Relaxed structures from a DFT study of these cases:
- MoO2Cl2 adsorbed on a full inhibitor layer of butanethiol (bound by BuSH → C4H9S* + H*; 5.1 per nm²) on bare C54-TiSi2(001)
- the reaction [C4H9S]* + MoO2Cl2 → Cl* + [C4H9S]MoO2Cl at a full inhibitor layer of butanethiol (bound by BuSH → C4H9S* + H*; 5.1 per nm²) on bare C54-TiSi2(001)
- MoO2Cl2 adsorbed on a full inhibitor layer of butanethiol (bound by BuSH → C4H9S* + H*; 5.1 per nm²), less one molecule per cell, on bare C54-TiSi2(001)
- the reaction MoO2Cl2 → MoO2Cl* + Cl* at a full inhibitor layer of butanethiol (bound by BuSH → C4H9S* + H*; 5.1 per nm²), less one molecule per cell, on bare C54-TiSi2(001)

They can include metastable forms and reference structures, such as a clean host or a free molecule. Learned potentials proposed many of the starting structures, and made any amorphous part.

A slab (C28Cl2H70MoO2S7Si64Ti32), relaxed in r2SCAN+rVV10 with the first 48 atoms held:
206
Lattice="12.5473 0 0 -1.763 12.492 0 0 0 27.5" pbc="T T F"
Si 4.962 0.254 6
Ti 2.242 0.781 6
Si 12.07 1.307 6
Si 9.447 1.816 6
Ti 6.727 2.342 6
Si 4.008 2.869 6
Si 1.384 3.377 6
Ti 11.212 3.904 6
Si 8.493 4.43 6
Si 5.869 4.939 6
Ti 3.15 5.465 6
Si 0.43 5.992 6
Si 10.354 6.5 6
Ti 7.634 7.027 6
Si 4.915 7.553 6
Si 2.292 8.062 6
Ti -0.428 8.588 6
Si 9.4 9.115 6
Si 6.776 9.623 6
Ti 4.057 10.15 6
Si 1.338 10.676 6
Si -1.286 11.184 6
Ti 8.542 11.711 6
Si 5.822 12.238 6
Ti 0 0 8.127
Si 9.828 0.527 8.127
Si 7.204 1.035 8.127
Ti 4.485 1.562 8.127
Si 1.765 2.088 8.127
Si 11.689 2.596 8.127
Ti 8.97 3.123 8.127
Si 6.25 3.65 8.127
Si 3.627 4.158 8.127
Ti 0.907 4.684 8.127
Si 10.735 5.211 8.127
Si 8.112 5.719 8.127
Ti 5.392 6.246 8.127
Si 2.673 6.773 8.127
Si 0.049 7.281 8.127
Ti 9.877 7.808 8.127
Si 7.158 8.334 8.127
Si 4.534 8.842 8.127
Ti 1.815 9.369 8.127
Si -0.905 9.896 8.127
Si 9.019 10.404 8.127
Ti 6.299 10.931 8.127
Si 3.58 11.457 8.127
Si 0.956 11.965 8.127
Si 3.564 0.499 10.226
Si 0.938 1.018 10.25
Si -0.011 3.65 10.249
Ti 7.181 4.701 10.22
Si 6.304 7.278 10.23
Ti 3.589 7.799 10.221
Si 0.873 8.298 10.245
Ti 6.259 0.005 10.313
Ti 10.786 1.566 10.344
Si 8.064 2.104 10.349
Si 5.446 2.561 10.281
Ti 2.686 3.169 10.297
Si 9.877 4.19 10.279
Si 4.472 5.202 10.291
Si 1.833 5.74 10.278
Ti 11.663 6.236 10.321
Si 8.913 6.793 10.288
Si 10.767 8.841 10.261
Ti 8.089 9.357 10.253
Si 5.334 9.927 10.294
Si 2.786 10.409 10.294
Ti 0.013 10.928 10.334
Si 9.852 11.431 10.288
Si 7.209 12.036 10.341
Si 3.14 1.692 12.221
Si 7.121 10.61 12.219
Si 7.631 3.504 12.329
Si 6.739 5.999 12.294
Si 3.877 6.518 12.338
Si 2.76 8.998 12.269
Si 0.318 9.395 12.326
Si 11.554 0.188 12.387
Ti 0.547 2.315 12.424
Si 10.506 3.07 12.446
Ti 4.97 3.81 12.435
Si -0.294 4.801 12.356
Si 10.989 7.558 12.405
Si 8.38 8.101 12.435
Ti 5.737 8.499 12.375
Ti 10.244 10.058 12.436
Ti 2.305 11.696 12.432
Si 2.292 4.555 12.54
Ti 9.402 5.523 12.517
Ti 1.232 6.971 12.495
Si -0.307 12.343 12.516
Ti 8.663 0.978 12.641
Si 5.704 1.162 12.578
H 7.025 0.812 13.408
H 5.961 5.187 13.442
H 5.572 2.399 13.529
H 4.728 7.25 13.495
H 10.585 6.531 13.595
H 7.293 8.513 13.626
H 4.98 0.226 13.673
S 4.136 10.049 13.657
O 9.862 2.198 13.764
Si 8.406 11.539 13.847
S 3.419 3.796 14.406
S 0.808 11.53 14.416
S 0.291 1.919 14.702
Mo 8.388 3.184 14.755
S 8.47 5.542 14.814
S 0.647 6.679 14.761
S 9.547 10.141 15.026
H 4.552 5.821 15.13
H 3.436 8.253 15.114
H 3.152 1.243 15.226
Cl 6.955 12.394 15.23
H 1.076 4.09 15.342
C 3.64 9.314 15.274
O 6.96 2.625 15.442
H 0.77 9.023 15.372
C 3.839 5.139 15.597
H 2.711 9.807 15.558
H -1.534 11.975 15.553
C 3.031 0.271 15.707
H 11.917 3.871 15.727
H 9.788 7.253 15.731
H -0.813 8.328 15.688
H 3.358 12.289 15.722
C 0.352 3.397 15.762
H 2.915 5.681 15.814
C 0.264 8.148 15.778
H 5.634 8.987 16.01
C 9.516 6.274 16.134
H 10.417 5.668 16.236
C 10.562 11.192 16.157
C 4.734 9.545 16.3
H 5.018 10.601 16.312
H 2.17 0.328 16.376
C 2.531 12.336 16.437
H 5.314 3.899 16.537
H -1.198 10.517 16.495
Cl 9.74 3.058 16.734
C 4.439 4.486 16.832
H 2.395 11.328 16.843
H 10.912 0.114 16.948
H 4.729 1.802 17.211
H 1.706 2.531 17.177
C 0.728 3.027 17.184
C 0.655 7.885 17.224
H 3.712 3.786 17.259
H 7.937 7.118 17.314
H 1.717 7.615 17.262
C 9.794 11.802 17.315
C 8.77 6.416 17.445
H 5.517 6.241 17.454
C 4.675 0.778 17.585
H 0.003 2.308 17.582
H 1.456 4.997 17.635
H 0.108 7.011 17.59
H 8.209 10.366 17.557
H 8.342 5.451 17.733
H 3.925 8.088 17.659
C 4.281 9.121 17.692
H 0.932 9.951 17.785
H 5.692 0.525 17.903
C 4.848 5.494 17.898
H 10.548 12.292 17.946
H 3.423 9.733 17.994
C 0.788 4.254 18.085
H -0.206 4.715 18.115
H 10.218 7.815 18.195
C 0.406 9.063 18.158
H -0.659 9.318 18.154
C 8.988 10.833 18.17
H 3.961 6.033 18.252
H 6.247 8.625 18.449
H 2.711 0.968 18.523
C 9.701 6.914 18.546
H 9.636 10.019 18.516
H 6.425 4.269 18.74
H 10.477 6.16 18.718
C 5.394 9.252 18.72
C 3.734 0.686 18.781
H 5.748 10.284 18.779
H 7.677 12.326 19.033
C 5.54 4.817 19.074
H 1.943 12.158 19.175
C 8.356 11.535 19.364
H 2.262 3.496 19.48
C 1.257 3.926 19.495
H 4.058 1.344 19.59
H 4.871 4.101 19.558
H 1.905 8.505 19.624
C 0.842 8.756 19.585
H 8.221 7.996 19.702
H 5.061 8.952 19.716
H 5.854 5.543 19.827
C 8.97 7.214 19.846
H 0.594 3.198 19.969
H 0.287 7.9 19.979
H 7.791 10.84 19.987
H 9.12 12.001 19.992
H 1.285 4.816 20.128
H 8.455 6.324 20.216
H 0.67 9.602 20.251
H 9.657 7.552 20.625
